Relaxed structures: Pm-3m SrZrO3(110) on F-43m ZnSe(110)

1 cell of SrZrO3(110) on 1 of ZnSe(110), with [001] along [1-10]; the film is strained by −3.6% and −3.6% in the plane and +2.7% along its normal. The learned potential PET-MAD placed the film on the substrate, for up to three pairs of terminations. DFT then relaxed up to 6 Å on each side of the interface, with the rest of the substrate held and the rest of the film rigid, and the same atoms of each slab alone.

The strained slab of Pm-3m SrZrO3(110) alone (21 O, 7 Sr and 7 Zr atoms), relaxed in r2SCAN+rVV10:
35
Lattice="3.9914 0 0 0 5.6447 0 0 0 33.6" pbc="T T F"
O 3.974 4.938 6.899
O 1.978 2.736 7.432
Sr 1.978 0.313 7.838
Zr 3.973 3.221 7.76
O 3.973 1.451 9.116
O 3.973 4.12 9.543
Zr 3.973 0.229 10.739
O 1.977 0.106 10.775
Sr 1.977 3.103 10.936
O 3.972 1.607 12.289
O 3.972 4.429 12.289
Sr 1.977 0.196 13.792
O 1.977 3.018 13.792
Zr 3.972 3.018 13.792
O 3.972 1.607 15.296
O 3.972 4.429 15.296
O 1.977 0.196 16.799
Zr 3.972 0.196 16.799
Sr 1.977 3.018 16.799
O 3.972 1.607 18.303
O 3.972 4.429 18.303
Sr 1.977 0.196 19.806
O 1.977 3.018 19.806
Zr 3.972 3.018 19.806
O 3.972 1.607 21.31
O 3.972 4.429 21.31
Sr 1.978 3.105 22.642
O 1.977 0.113 22.821
Zr 3.973 0.229 22.866
O 3.976 4.104 24.047
O 3.972 1.425 24.501
Sr 1.976 0.304 25.762
Zr 3.975 3.216 25.829
O 1.979 2.733 26.162
O 3.973 4.93 26.707
